Relaxed structures from a DFT study of these cases:
- RuO4 adsorbed on a full inhibitor layer of N,N-dimethylaniline (bound by PhNMe2 → C8H10N* + ½ H2; 1.9 per nm²) on bare Ru(0001)
- the reaction RuO4 → RuO3* + O* at a full inhibitor layer of N,N-dimethylaniline (bound by PhNMe2 → C8H10N* + ½ H2; 1.9 per nm²) on bare Ru(0001)
- RuO4 adsorbed on a full inhibitor layer of N,N-dimethylaniline (bound by PhNMe2 → C8H10N* + ½ H2; 1.9 per nm²), less one molecule per cell, on bare Ru(0001)
- the reaction RuO4 → RuO3* + O* at a full inhibitor layer of N,N-dimethylaniline (bound by PhNMe2 → C8H10N* + ½ H2; 1.9 per nm²), less one molecule per cell, on bare Ru(0001)

They can include metastable forms and reference structures, such as a clean host or a free molecule. Learned potentials proposed many of the starting structures, and made any amorphous part.

A slab (C24H30N3O4Ru101), relaxed in r2SCAN+rVV10 with the first 50 atoms held:
162
Lattice="13.485 0 0 -6.7425 11.6784 0 0 0 25" pbc="T T F"
Ru 0 1.557 6
Ru 2.697 1.557 6
Ru 5.394 1.557 6
Ru 8.091 1.557 6
Ru 10.788 1.557 6
Ru -1.349 3.893 6
Ru 1.348 3.893 6
Ru 4.045 3.893 6
Ru 6.742 3.893 6
Ru 9.439 3.893 6
Ru -2.697 6.229 6
Ru 0 6.229 6
Ru 2.697 6.229 6
Ru 5.394 6.229 6
Ru 8.091 6.229 6
Ru -4.046 8.564 6
Ru -1.349 8.564 6
Ru 1.348 8.564 6
Ru 4.045 8.564 6
Ru 6.742 8.564 6
Ru -5.394 10.9 6
Ru -2.697 10.9 6
Ru 0 10.9 6
Ru 2.697 10.9 6
Ru 5.394 10.9 6
Ru 1.348 0.779 8.126
Ru 4.045 0.779 8.126
Ru 6.742 0.779 8.126
Ru 9.439 0.779 8.126
Ru 12.136 0.779 8.126
Ru 0 3.114 8.126
Ru 2.697 3.114 8.126
Ru 5.394 3.114 8.126
Ru 8.091 3.114 8.126
Ru 10.788 3.114 8.126
Ru -1.349 5.45 8.126
Ru 1.348 5.45 8.126
Ru 4.045 5.45 8.126
Ru 6.742 5.45 8.126
Ru 9.439 5.45 8.126
Ru -2.697 7.786 8.126
Ru 0 7.786 8.126
Ru 2.697 7.786 8.126
Ru 5.394 7.786 8.126
Ru 8.091 7.786 8.126
Ru -4.046 10.121 8.126
Ru -1.349 10.121 8.126
Ru 1.348 10.121 8.126
Ru 4.045 10.121 8.126
Ru 6.742 10.121 8.126
Ru 8.093 1.541 10.23
Ru -0.008 1.556 10.223
Ru 2.706 1.565 10.23
Ru 5.401 1.567 10.246
Ru 10.789 1.557 10.247
Ru 1.339 3.907 10.246
Ru 6.738 3.904 10.239
Ru 9.438 3.873 10.216
Ru -2.667 6.241 10.23
Ru 5.396 6.227 10.243
Ru 8.068 6.23 10.238
Ru -4.04 8.561 10.244
Ru -1.335 8.569 10.238
Ru 1.346 8.571 10.243
Ru 4.044 8.556 10.244
Ru -0.004 10.9 10.246
Ru 5.403 10.903 10.249
Ru -1.355 3.888 10.253
Ru 4.047 3.897 10.265
Ru 0.015 6.231 10.256
Ru 2.706 6.226 10.267
Ru 6.746 8.545 10.286
Ru -5.389 10.894 10.261
Ru -2.702 10.892 10.257
Ru 2.696 10.893 10.253
Ru 1.321 0.767 12.296
Ru 4.083 0.766 12.324
Ru 6.723 0.792 12.262
Ru 9.436 0.784 12.271
Ru 12.105 0.803 12.289
Ru 2.7 3.136 12.315
Ru 5.409 3.1 12.277
Ru 8.066 3.051 12.347
Ru 10.745 3.112 12.335
Ru 6.792 5.436 12.329
Ru 9.487 5.441 12.252
Ru -1.343 5.479 12.275
Ru 1.344 5.457 12.294
Ru -2.703 7.792 12.322
Ru 2.714 7.777 12.298
Ru 5.413 7.846 12.348
Ru -1.329 10.143 12.273
Ru 6.773 10.086 12.293
Ru -4.022 10.168 12.34
Ru 4.088 10.163 12.296
Ru -0.049 3.126 12.373
Ru 4.091 5.441 12.414
Ru 0.012 7.768 12.398
Ru 8.155 7.764 12.375
Ru 1.325 10.182 12.398
O 4.282 5.33 14.346
C 8.911 5.699 14.341
C 5.296 8.785 14.281
C -3.524 10.748 14.338
C 1.036 0.898 14.436
C 2.379 1.368 14.369
C -0.042 1.878 14.397
C 2.668 2.777 14.427
C 10.115 3.462 14.411
C 1.594 3.706 14.416
C 10.113 4.923 14.362
C 7.604 5.053 14.371
C -3.195 7.685 14.384
C 2.58 7.866 14.439
C 2.839 9.268 14.393
N 4.176 9.759 14.429
N 3.514 0.504 14.454
C 8.796 2.841 14.471
C 0.224 3.278 14.502
C 7.603 3.604 14.48
N 8.923 7.144 14.481
C 1.211 7.405 14.494
C 0.123 8.31 14.532
H 6.199 9.36 14.549
C 0.412 9.726 14.47
C 1.755 10.214 14.503
H -2.593 10.26 14.634
H 12.456 1.53 14.699
H 1.838 4.71 14.737
H -2.439 5.395 14.65
H 8.738 1.819 14.836
H 3.626 3.093 14.806
H 3.348 7.225 14.835
H -0.362 10.404 14.81
H -5.915 11.593 14.837
H 6.693 3.15 14.859
H 6.811 5.566 14.912
H 1.05 6.411 14.89
H -3.223 8.653 14.859
H 1.938 11.207 14.888
H 10.88 3.018 15.049
H -0.503 3.943 14.953
H -2.507 7.077 14.982
H -0.806 8.001 14.99
H 5.236 7.975 15.021
H -4.29 10.45 15.07
H 5.465 11.108 15.347
H 3.794 11.658 15.296
H 5.359 0.249 15.393
C 4.431 10.789 15.449
C 4.432 0.788 15.577
H 4.666 1.844 15.67
C 8.239 7.616 15.703
H 8.218 8.704 15.677
H 7.219 7.246 15.769
Ru 4.359 5.27 16.137
H 4.276 10.37 16.449
H 3.98 0.437 16.512
O 5.122 3.752 16.482
O 5.319 6.618 16.646
H 8.798 7.286 16.587
O 2.738 5.364 16.712

A slab (C24H30N3O4Ru101), relaxed in r2SCAN+rVV10 with the first 50 atoms held:
162
Lattice="13.485 0 0 -6.7425 11.6784 0 0 0 25" pbc="T T F"
Ru 0 1.557 6
Ru 2.697 1.557 6
Ru 5.394 1.557 6
Ru 8.091 1.557 6
Ru 10.788 1.557 6
Ru -1.349 3.893 6
Ru 1.348 3.893 6
Ru 4.045 3.893 6
Ru 6.742 3.893 6
Ru 9.439 3.893 6
Ru -2.697 6.229 6
Ru 0 6.229 6
Ru 2.697 6.229 6
Ru 5.394 6.229 6
Ru 8.091 6.229 6
Ru -4.046 8.564 6
Ru -1.349 8.564 6
Ru 1.348 8.564 6
Ru 4.045 8.564 6
Ru 6.742 8.564 6
Ru -5.394 10.9 6
Ru -2.697 10.9 6
Ru 0 10.9 6
Ru 2.697 10.9 6
Ru 5.394 10.9 6
Ru 1.348 0.779 8.126
Ru 4.045 0.779 8.126
Ru 6.742 0.779 8.126
Ru 9.439 0.779 8.126
Ru 12.136 0.779 8.126
Ru 0 3.114 8.126
Ru 2.697 3.114 8.126
Ru 5.394 3.114 8.126
Ru 8.091 3.114 8.126
Ru 10.788 3.114 8.126
Ru -1.349 5.45 8.126
Ru 1.348 5.45 8.126
Ru 4.045 5.45 8.126
Ru 6.742 5.45 8.126
Ru 9.439 5.45 8.126
Ru -2.697 7.786 8.126
Ru 0 7.786 8.126
Ru 2.697 7.786 8.126
Ru 5.394 7.786 8.126
Ru 8.091 7.786 8.126
Ru -4.046 10.121 8.126
Ru -1.349 10.121 8.126
Ru 1.348 10.121 8.126
Ru 4.045 10.121 8.126
Ru 6.742 10.121 8.126
Ru 8.089 1.548 10.238
Ru -0.005 1.553 10.22
Ru 2.707 1.564 10.227
Ru 10.788 1.551 10.243
Ru 1.336 3.909 10.24
Ru 4.042 3.886 10.241
Ru 9.431 3.875 10.212
Ru -2.674 6.236 10.23
Ru 5.4 6.231 10.221
Ru -4.046 8.559 10.245
Ru -1.33 8.571 10.239
Ru 1.355 8.574 10.242
Ru 5.404 10.902 10.246
Ru 5.408 1.568 10.258
Ru -1.35 3.891 10.255
Ru 6.752 3.902 10.263
Ru 0.011 6.233 10.259
Ru 2.692 6.232 10.255
Ru 8.065 6.226 10.263
Ru 6.752 8.54 10.298
Ru 4.046 8.557 10.251
Ru -5.39 10.888 10.261
Ru -2.705 10.891 10.253
Ru -0.001 10.905 10.25
Ru 2.692 10.9 10.257
Ru 1.326 0.751 12.297
Ru 4.083 0.758 12.314
Ru 6.731 0.796 12.28
Ru 9.435 0.794 12.278
Ru 12.117 0.797 12.284
Ru 2.692 3.14 12.314
Ru 5.385 3.139 12.311
Ru 10.775 3.11 12.309
Ru 1.355 5.449 12.298
Ru 4.095 5.427 12.296
Ru -1.341 5.471 12.282
Ru 9.473 5.455 12.257
Ru 2.744 7.749 12.327
Ru -2.679 7.797 12.306
Ru 6.76 10.072 12.312
Ru -4.015 10.156 12.337
Ru -1.331 10.153 12.27
Ru 4.082 10.187 12.291
Ru -0.027 3.124 12.352
Ru 8.079 3.065 12.376
Ru 6.696 5.468 12.368
Ru 0.019 7.788 12.351
Ru 5.43 7.845 12.362
Ru 8.17 7.755 12.394
Ru 1.33 10.184 12.4
O 5.112 4.637 13.931
C 5.44 8.989 14.191
C 10.427 4.861 14.32
C -3.473 10.706 14.33
N 3.558 0.462 14.442
C 1.081 0.842 14.439
C 2.421 1.316 14.36
C 0.005 1.818 14.378
C 2.697 2.726 14.408
C 10.418 3.409 14.42
C 1.628 3.654 14.416
C 7.959 4.919 14.363
C 9.209 5.624 14.354
C -3.016 7.661 14.385
C 2.953 9.272 14.384
H 6.319 9.641 14.413
N 4.251 9.854 14.424
C 9.133 2.75 14.469
C 0.259 3.221 14.482
C 7.922 3.487 14.51
N 9.14 7.061 14.54
C 1.462 7.321 14.458
C 2.793 7.855 14.472
C 0.302 8.148 14.492
C 0.499 9.578 14.482
C 1.806 10.151 14.505
H -2.116 5.346 14.578
H -2.529 10.227 14.601
H 12.499 1.462 14.658
H 7.114 5.499 14.73
H 9.108 1.722 14.818
H 3.658 3.047 14.781
H 1.885 4.636 14.789
H 1.354 6.305 14.811
H -0.318 10.194 14.84
H -5.869 11.537 14.838
H 7.033 3.041 14.936
H -0.463 3.879 14.947
H -2.28 7.068 14.938
H 3.595 7.266 14.895
H 5.522 8.148 14.9
H -3.052 8.619 14.881
H 1.93 11.145 14.909
H 11.217 2.957 14.997
H -0.584 7.762 14.977
H -4.219 10.393 15.076
H 10.534 0.046 15.312
H 5.42 0.192 15.335
H 5.476 11.214 15.412
C 4.511 0.759 15.53
C 4.447 10.869 15.468
H 4.781 1.809 15.578
Ru 4.764 4.942 15.781
O 5.63 6.482 15.771
C 8.519 7.459 15.823
H 8.413 8.544 15.818
H 7.534 7.013 15.943
O 3.132 5.281 16.229
H 4.08 0.453 16.489
H 4.269 10.429 16.454
O 5.565 3.654 16.589
H 9.172 7.166 16.655

A slab (C24H30N3O4Ru101, net moment 0.4 μB), relaxed in r2SCAN+rVV10 with the first 50 atoms held:
162
Lattice="13.485 0 0 -6.7425 11.6784 0 0 0 25" pbc="T T F"
Ru 0 1.557 6
Ru 2.697 1.557 6
Ru 5.394 1.557 6
Ru 8.091 1.557 6
Ru 10.788 1.557 6
Ru -1.349 3.893 6
Ru 1.348 3.893 6
Ru 4.045 3.893 6
Ru 6.742 3.893 6
Ru 9.439 3.893 6
Ru -2.697 6.229 6
Ru 0 6.229 6
Ru 2.697 6.229 6
Ru 5.394 6.229 6
Ru 8.091 6.229 6
Ru -4.046 8.564 6
Ru -1.349 8.564 6
Ru 1.348 8.564 6
Ru 4.045 8.564 6
Ru 6.742 8.564 6
Ru -5.394 10.9 6
Ru -2.697 10.9 6
Ru 0 10.9 6
Ru 2.697 10.9 6
Ru 5.394 10.9 6
Ru 1.348 0.779 8.126
Ru 4.045 0.779 8.126
Ru 6.742 0.779 8.126
Ru 9.439 0.779 8.126
Ru 12.136 0.779 8.126
Ru 0 3.114 8.126
Ru 2.697 3.114 8.126
Ru 5.394 3.114 8.126
Ru 8.091 3.114 8.126
Ru 10.788 3.114 8.126
Ru -1.349 5.45 8.126
Ru 1.348 5.45 8.126
Ru 4.045 5.45 8.126
Ru 6.742 5.45 8.126
Ru 9.439 5.45 8.126
Ru -2.697 7.786 8.126
Ru 0 7.786 8.126
Ru 2.697 7.786 8.126
Ru 5.394 7.786 8.126
Ru 8.091 7.786 8.126
Ru -4.046 10.121 8.126
Ru -1.349 10.121 8.126
Ru 1.348 10.121 8.126
Ru 4.045 10.121 8.126
Ru 6.742 10.121 8.126
Ru 8.093 1.541 10.231
Ru -0.007 1.555 10.222
Ru 2.706 1.565 10.231
Ru 5.402 1.567 10.248
Ru 10.789 1.557 10.247
Ru 1.338 3.906 10.246
Ru 6.739 3.904 10.24
Ru 9.436 3.873 10.217
Ru -2.667 6.24 10.23
Ru 5.396 6.228 10.24
Ru 8.068 6.231 10.239
Ru -4.04 8.561 10.244
Ru -1.334 8.569 10.238
Ru 1.347 8.571 10.243
Ru 4.045 8.556 10.244
Ru -0.003 10.9 10.246
Ru 5.403 10.902 10.249
Ru -1.355 3.888 10.252
Ru 4.046 3.897 10.266
Ru 0.014 6.231 10.258
Ru 2.705 6.223 10.269
Ru 6.747 8.546 10.286
Ru -5.389 10.893 10.263
Ru -2.703 10.892 10.256
Ru 2.695 10.893 10.253
Ru 1.321 0.766 12.295
Ru 4.084 0.765 12.322
Ru 6.726 0.789 12.264
Ru 9.436 0.784 12.271
Ru 12.107 0.803 12.287
Ru 8.067 3.05 12.349
Ru 2.701 3.139 12.32
Ru 5.408 3.101 12.276
Ru 10.744 3.111 12.336
Ru 6.79 5.438 12.327
Ru 9.488 5.442 12.253
Ru -1.343 5.477 12.276
Ru 1.346 5.453 12.296
Ru -2.7 7.792 12.32
Ru 2.718 7.774 12.299
Ru 5.417 7.844 12.347
Ru -1.33 10.144 12.272
Ru 6.771 10.085 12.296
Ru -4.021 10.168 12.341
Ru 4.088 10.164 12.297
Ru -0.049 3.122 12.369
Ru 4.092 5.443 12.396
Ru 0.011 7.771 12.391
Ru 8.159 7.764 12.376
Ru 1.325 10.18 12.399
O 4.326 5.305 14.344
C 8.919 5.702 14.342
C 5.32 8.802 14.271
C -3.515 10.748 14.338
C 1.054 0.912 14.438
C 2.401 1.373 14.37
C -0.018 1.899 14.406
C 2.697 2.781 14.432
C 10.109 3.458 14.414
C 1.632 3.716 14.42
C 10.117 4.918 14.364
C 7.611 5.062 14.368
C -3.181 7.683 14.383
C 2.612 7.858 14.439
C 2.859 9.262 14.393
N 4.191 9.765 14.427
N 3.528 0.503 14.454
C 8.786 2.844 14.474
C 0.257 3.297 14.498
C 7.597 3.615 14.482
N 8.936 7.146 14.483
C 1.247 7.387 14.487
C 0.15 8.282 14.53
H 6.219 9.389 14.531
C 0.428 9.699 14.479
C 1.765 10.199 14.505
H -2.584 10.258 14.631
H 12.481 1.558 14.715
H 1.887 4.715 14.749
H -2.432 5.385 14.653
H 8.722 1.824 14.844
H 3.659 3.095 14.804
H 3.386 7.217 14.822
H -0.352 10.369 14.821
H -5.9 11.61 14.845
H 6.684 3.17 14.865
H -0.467 3.968 14.943
H 6.813 5.585 14.89
H 1.093 6.389 14.875
H -3.203 8.65 14.861
H 1.942 11.193 14.89
H -2.493 7.072 14.977
H -0.774 7.96 14.989
H 5.277 7.993 15.014
H 10.872 3.009 15.051
H -4.28 10.451 15.071
H 5.471 11.129 15.335
H 3.794 11.659 15.299
H 5.386 0.252 15.371
C 4.442 10.797 15.447
C 4.457 0.783 15.57
H 4.685 1.841 15.67
C 8.258 7.619 15.71
H 8.229 8.706 15.68
H 7.242 7.241 15.787
Ru 4.387 5.268 16.158
H 4.3 10.375 16.447
H 4.017 0.423 16.506
O 5.139 3.745 16.516
O 5.342 6.635 16.637
H 8.828 7.297 16.589
O 2.755 5.376 16.711

A slab (C24H30N3O4Ru101), relaxed in r2SCAN+rVV10 with the first 50 atoms held:
162
Lattice="13.485 0 0 -6.7425 11.6784 0 0 0 25" pbc="T T F"
Ru 0 1.557 6
Ru 2.697 1.557 6
Ru 5.394 1.557 6
Ru 8.091 1.557 6
Ru 10.788 1.557 6
Ru -1.349 3.893 6
Ru 1.348 3.893 6
Ru 4.045 3.893 6
Ru 6.742 3.893 6
Ru 9.439 3.893 6
Ru -2.697 6.229 6
Ru 0 6.229 6
Ru 2.697 6.229 6
Ru 5.394 6.229 6
Ru 8.091 6.229 6
Ru -4.046 8.564 6
Ru -1.349 8.564 6
Ru 1.348 8.564 6
Ru 4.045 8.564 6
Ru 6.742 8.564 6
Ru -5.394 10.9 6
Ru -2.697 10.9 6
Ru 0 10.9 6
Ru 2.697 10.9 6
Ru 5.394 10.9 6
Ru 1.348 0.779 8.126
Ru 4.045 0.779 8.126
Ru 6.742 0.779 8.126
Ru 9.439 0.779 8.126
Ru 12.136 0.779 8.126
Ru 0 3.114 8.126
Ru 2.697 3.114 8.126
Ru 5.394 3.114 8.126
Ru 8.091 3.114 8.126
Ru 10.788 3.114 8.126
Ru -1.349 5.45 8.126
Ru 1.348 5.45 8.126
Ru 4.045 5.45 8.126
Ru 6.742 5.45 8.126
Ru 9.439 5.45 8.126
Ru -2.697 7.786 8.126
Ru 0 7.786 8.126
Ru 2.697 7.786 8.126
Ru 5.394 7.786 8.126
Ru 8.091 7.786 8.126
Ru -4.046 10.121 8.126
Ru -1.349 10.121 8.126
Ru 1.348 10.121 8.126
Ru 4.045 10.121 8.126
Ru 6.742 10.121 8.126
Ru 2.698 1.563 10.24
Ru 8.095 1.565 10.23
Ru 10.787 1.555 10.243
Ru -1.351 3.888 10.247
Ru 1.353 3.888 10.24
Ru 6.733 3.876 10.236
Ru 9.434 3.882 10.227
Ru -2.702 6.228 10.246
Ru -0.012 6.239 10.233
Ru 2.698 6.204 10.22
Ru 8.078 6.235 10.242
Ru 4.048 8.537 10.235
Ru -1.339 8.571 10.239
Ru 1.348 8.565 10.247
Ru -2.685 10.907 10.238
Ru 0.002 10.891 10.233
Ru 2.705 10.909 10.248
Ru 5.407 10.903 10.218
Ru 0.007 1.558 10.254
Ru 5.395 1.566 10.256
Ru 4.05 3.894 10.257
Ru 5.39 6.236 10.268
Ru 6.746 8.545 10.267
Ru -4.048 8.56 10.257
Ru -5.404 10.91 10.261
Ru 4.039 0.817 12.33
Ru 6.736 0.765 12.252
Ru -0.071 3.123 12.328
Ru 2.675 3.097 12.28
Ru 5.347 3.137 12.3
Ru 8.088 3.057 12.348
Ru 10.857 3.051 12.316
Ru 6.706 5.438 12.344
Ru 9.474 5.403 12.305
Ru -1.341 5.468 12.273
Ru 4.041 5.455 12.305
Ru -2.729 7.751 12.322
Ru -0.021 7.82 12.341
Ru 2.705 7.788 12.323
Ru -4.008 10.136 12.286
Ru 4.117 10.113 12.255
Ru -1.413 10.166 12.344
Ru 1.327 10.182 12.347
Ru 6.74 10.184 12.322
Ru 1.341 0.744 12.365
Ru 9.409 0.727 12.395
Ru 1.306 5.391 12.364
Ru 8.13 7.786 12.356
Ru 5.36 7.884 12.394
Ru 12.134 0.781 12.586
O -6.622 11.609 13.735
O -1.321 2.467 13.762
O 1.623 11.514 13.948
C -2.527 10.601 14.141
H -3.595 10.213 14.201
C 2.855 6.531 14.297
C 9.119 3.485 14.432
C 6.747 4.134 14.426
C 9.513 4.883 14.438
C 7.098 5.516 14.45
C 8.501 5.885 14.384
C 0.429 6.038 14.446
C -3.242 7.585 14.377
C 2.612 7.957 14.409
Ru 3.476 11.028 14.392
N 4.105 0.354 14.515
C 7.752 3.108 14.49
C 1.776 5.577 14.463
N 8.798 7.286 14.496
C 0.149 7.463 14.487
C 1.232 8.39 14.453
C 5.01 8.377 14.505
H 2.879 2.704 14.555
H 3.849 6.17 14.575
H 6.191 0.463 14.733
H 5.73 3.876 14.722
H 9.863 2.765 14.758
H 10.496 5.1 14.829
H -0.348 5.358 14.792
H 1.043 9.404 14.797
H 7.499 2.124 14.859
H 2.018 4.621 14.907
H 6.399 6.207 14.891
H -2.657 6.848 14.936
H -0.781 7.793 14.932
H -3.092 8.53 14.887
H 5.697 9.141 14.872
H -2.025 10.022 14.935
N 3.645 8.808 14.981
H 5.232 7.451 15.058
C 2.35 1.958 15.16
C 2.909 0.689 15.282
C 5.294 0.768 15.278
H 5.28 1.847 15.415
H 8.204 9.04 15.46
H 0.689 3.223 15.662
C 8.197 7.97 15.656
O 4.518 11.393 15.687
C 1.162 2.261 15.815
H 7.167 7.666 15.806
C -4.407 11.45 16.154
H 5.289 0.277 16.26
H -3.932 10.49 16.315
C 3.584 8.726 16.464
C 0.535 1.308 16.605
H 8.776 7.743 16.56
C 1.142 0.074 16.797
H 3.739 7.688 16.78
H 2.608 9.07 16.808
H 4.356 9.37 16.878
H -0.428 1.517 17.05
H -6.073 11.01 17.429

A slab (C16H20N2O4Ru101), relaxed in r2SCAN+rVV10 with the first 50 atoms held:
143
Lattice="13.485 0 0 -6.7425 11.6784 0 0 0 22.5" pbc="T T F"
Ru 0 1.557 6
Ru 2.697 1.557 6
Ru 5.394 1.557 6
Ru 8.091 1.557 6
Ru 10.788 1.557 6
Ru -1.349 3.893 6
Ru 1.348 3.893 6
Ru 4.045 3.893 6
Ru 6.742 3.893 6
Ru 9.439 3.893 6
Ru -2.697 6.229 6
Ru 0 6.229 6
Ru 2.697 6.229 6
Ru 5.394 6.229 6
Ru 8.091 6.229 6
Ru -4.046 8.564 6
Ru -1.349 8.564 6
Ru 1.348 8.564 6
Ru 4.045 8.564 6
Ru 6.742 8.564 6
Ru -5.394 10.9 6
Ru -2.697 10.9 6
Ru 0 10.9 6
Ru 2.697 10.9 6
Ru 5.394 10.9 6
Ru 1.348 0.779 8.126
Ru 4.045 0.779 8.126
Ru 6.742 0.779 8.126
Ru 9.439 0.779 8.126
Ru 12.136 0.779 8.126
Ru 0 3.114 8.126
Ru 2.697 3.114 8.126
Ru 5.394 3.114 8.126
Ru 8.091 3.114 8.126
Ru 10.788 3.114 8.126
Ru -1.349 5.45 8.126
Ru 1.348 5.45 8.126
Ru 4.045 5.45 8.126
Ru 6.742 5.45 8.126
Ru 9.439 5.45 8.126
Ru -2.697 7.786 8.126
Ru 0 7.786 8.126
Ru 2.697 7.786 8.126
Ru 5.394 7.786 8.126
Ru 8.091 7.786 8.126
Ru -4.046 10.121 8.126
Ru -1.349 10.121 8.126
Ru 1.348 10.121 8.126
Ru 4.045 10.121 8.126
Ru 6.742 10.121 8.126
Ru 8.092 1.549 10.25
Ru 0 1.554 10.237
Ru 2.704 1.566 10.242
Ru -1.351 3.891 10.24
Ru 1.337 3.895 10.238
Ru 4.044 3.882 10.249
Ru 0.001 6.221 10.242
Ru 2.689 6.226 10.249
Ru 5.401 6.225 10.239
Ru 8.086 6.239 10.248
Ru -4.044 8.555 10.219
Ru 1.341 8.572 10.237
Ru 4.049 8.56 10.235
Ru 0.006 10.905 10.227
Ru 2.697 10.896 10.25
Ru 5.391 10.908 10.245
Ru 5.394 1.564 10.262
Ru 10.789 1.558 10.258
Ru 6.745 3.914 10.262
Ru 9.434 3.902 10.253
Ru -2.69 6.225 10.264
Ru -1.349 8.56 10.251
Ru 6.756 8.553 10.258
Ru -5.37 10.89 10.282
Ru -2.716 10.887 10.287
Ru 4.081 0.748 12.343
Ru 1.326 0.774 12.316
Ru 6.75 0.815 12.278
Ru 9.45 0.818 12.288
Ru 12.109 0.782 12.288
Ru 8.097 3.046 12.288
Ru 5.434 3.102 12.285
Ru 10.782 3.089 12.284
Ru 1.343 5.434 12.279
Ru -1.369 5.462 12.28
Ru 4.05 5.459 12.261
Ru -2.608 7.728 12.326
Ru 2.701 7.758 12.295
Ru 5.401 7.836 12.35
Ru 4.091 10.125 12.319
Ru 6.729 10.132 12.277
Ru -1.287 10.152 12.272
Ru -0.045 3.12 12.401
Ru 2.737 3.177 12.392
Ru 6.67 5.418 12.386
Ru 9.493 5.374 12.376
Ru -0.004 7.745 12.4
Ru 8.037 7.764 12.384
Ru 1.322 10.167 12.393
Ru -4.029 10.182 12.462
O -3.978 8.474 13.502
O 6.604 4.879 14.293
C 2.519 1.513 14.414
C 1.869 3.895 14.421
O 9.556 5.266 14.355
C 2.437 7.749 14.443
C 5.175 8.531 14.364
C 2.771 9.144 14.406
N 4.13 9.584 14.449
C -3.566 10.835 14.439
N 3.582 0.565 14.505
C 1.146 1.109 14.458
C 0.12 2.147 14.473
C 2.889 2.901 14.508
C 0.462 3.528 14.49
Ru 7.951 6.116 14.518
C 1.027 7.372 14.484
C -0.005 8.341 14.527
C 0.364 9.738 14.452
C 1.734 10.147 14.498
H 6.103 8.99 14.711
H -0.859 1.859 14.844
H 2.157 4.888 14.756
H -2.714 10.236 14.763
H -0.37 10.468 14.771
H 0.9 0.156 14.91
H 3.858 3.179 14.897
H -0.237 4.238 14.919
H 0.791 6.385 14.862
H 3.151 7.061 14.879
H -0.969 8.079 14.948
H 1.969 11.135 14.865
H 4.974 7.7 15.05
H -4.406 10.597 15.099
H 5.17 1.753 15.277
H 5.471 10.925 15.291
H 3.81 11.499 15.312
C 4.438 10.622 15.45
C 4.583 0.877 15.548
H 5.261 0.034 15.625
O 7.718 7.417 15.583
H 4.09 1.025 16.514
H 4.323 10.216 16.461

A slab (C16H20N2O4Ru101), relaxed in r2SCAN+rVV10 with the first 50 atoms held:
143
Lattice="13.485 0 0 -6.7425 11.6784 0 0 0 22.5" pbc="T T F"
Ru 0 1.557 6
Ru 2.697 1.557 6
Ru 5.394 1.557 6
Ru 8.091 1.557 6
Ru 10.788 1.557 6
Ru -1.349 3.893 6
Ru 1.348 3.893 6
Ru 4.045 3.893 6
Ru 6.742 3.893 6
Ru 9.439 3.893 6
Ru -2.697 6.229 6
Ru 0 6.229 6
Ru 2.697 6.229 6
Ru 5.394 6.229 6
Ru 8.091 6.229 6
Ru -4.046 8.564 6
Ru -1.349 8.564 6
Ru 1.348 8.564 6
Ru 4.045 8.564 6
Ru 6.742 8.564 6
Ru -5.394 10.9 6
Ru -2.697 10.9 6
Ru 0 10.9 6
Ru 2.697 10.9 6
Ru 5.394 10.9 6
Ru 1.348 0.779 8.126
Ru 4.045 0.779 8.126
Ru 6.742 0.779 8.126
Ru 9.439 0.779 8.126
Ru 12.136 0.779 8.126
Ru 0 3.114 8.126
Ru 2.697 3.114 8.126
Ru 5.394 3.114 8.126
Ru 8.091 3.114 8.126
Ru 10.788 3.114 8.126
Ru -1.349 5.45 8.126
Ru 1.348 5.45 8.126
Ru 4.045 5.45 8.126
Ru 6.742 5.45 8.126
Ru 9.439 5.45 8.126
Ru -2.697 7.786 8.126
Ru 0 7.786 8.126
Ru 2.697 7.786 8.126
Ru 5.394 7.786 8.126
Ru 8.091 7.786 8.126
Ru -4.046 10.121 8.126
Ru -1.349 10.121 8.126
Ru 1.348 10.121 8.126
Ru 4.045 10.121 8.126
Ru 6.742 10.121 8.126
Ru 0.001 1.548 10.236
Ru 8.092 1.546 10.246
Ru 2.712 1.565 10.246
Ru 1.342 3.896 10.242
Ru 2.695 6.223 10.243
Ru 5.4 6.218 10.239
Ru 8.075 6.225 10.204
Ru -1.343 8.561 10.242
Ru 1.35 8.574 10.236
Ru 4.04 8.565 10.235
Ru -5.388 10.896 10.249
Ru -0.002 10.905 10.242
Ru 5.39 10.905 10.246
Ru 5.399 1.565 10.254
Ru 10.783 1.563 10.262
Ru -1.347 3.893 10.257
Ru 4.047 3.886 10.254
Ru 6.743 3.898 10.265
Ru 9.437 3.902 10.256
Ru -2.703 6.223 10.265
Ru -0.012 6.22 10.262
Ru -4.039 8.551 10.264
Ru 6.742 8.551 10.261
Ru -2.7 10.89 10.251
Ru 2.696 10.903 10.255
Ru 1.338 0.746 12.309
Ru 4.092 0.736 12.332
Ru 6.757 0.821 12.288
Ru 9.444 0.828 12.295
Ru 12.095 0.8 12.296
Ru 8.093 3.044 12.303
Ru 5.447 3.149 12.299
Ru 10.753 3.106 12.299
Ru 1.368 5.436 12.28
Ru 4.103 5.443 12.283
Ru 9.432 5.396 12.346
Ru 2.721 7.744 12.301
Ru 0.031 7.795 12.333
Ru 5.368 7.836 12.337
Ru 8.078 7.879 12.336
Ru -4.035 10.118 12.342
Ru -1.331 10.14 12.266
Ru 4.098 10.147 12.321
Ru 6.784 10.085 12.272
Ru -0.008 3.086 12.351
Ru 2.738 3.173 12.396
Ru -1.304 5.417 12.383
Ru 6.666 5.419 12.355
Ru -2.689 7.815 12.364
Ru 1.33 10.171 12.394
O 8.022 6.274 13.494
O -1.087 5.554 14.349
O -2.974 7.638 14.321
C 5.281 8.575 14.348
C 2.55 1.226 14.376
C 0.147 1.772 14.431
C 1.207 7.314 14.439
C 2.874 9.139 14.412
C -3.451 10.559 14.352
N 3.641 0.316 14.469
C 1.196 0.781 14.456
C 2.873 2.636 14.488
C 0.432 3.162 14.495
C 1.817 3.585 14.488
C 2.588 7.739 14.456
C 0.134 8.239 14.489
C 0.456 9.647 14.468
N 4.218 9.61 14.457
C 1.804 10.108 14.505
Ru -2.88 5.821 14.561
H 6.212 9.076 14.64
H -2.562 9.992 14.636
H 12.631 1.45 14.714
H 0.979 6.297 14.734
H 3.329 7.053 14.844
H -0.307 10.341 14.793
H -5.768 11.471 14.835
H 3.835 2.926 14.885
H -0.31 3.837 14.899
H 2.048 4.576 14.864
H -0.827 7.925 14.878
H 2.007 11.101 14.879
H 5.132 7.757 15.063
H -4.237 10.264 15.06
H 5.178 1.524 15.313
H 3.863 11.51 15.338
H 5.53 10.947 15.352
C 4.495 10.636 15.477
C 4.596 0.637 15.553
O 9.734 4.895 15.67
H -1.462 11.481 15.657
H 4.061 0.77 16.499
H 4.358 10.217 16.48
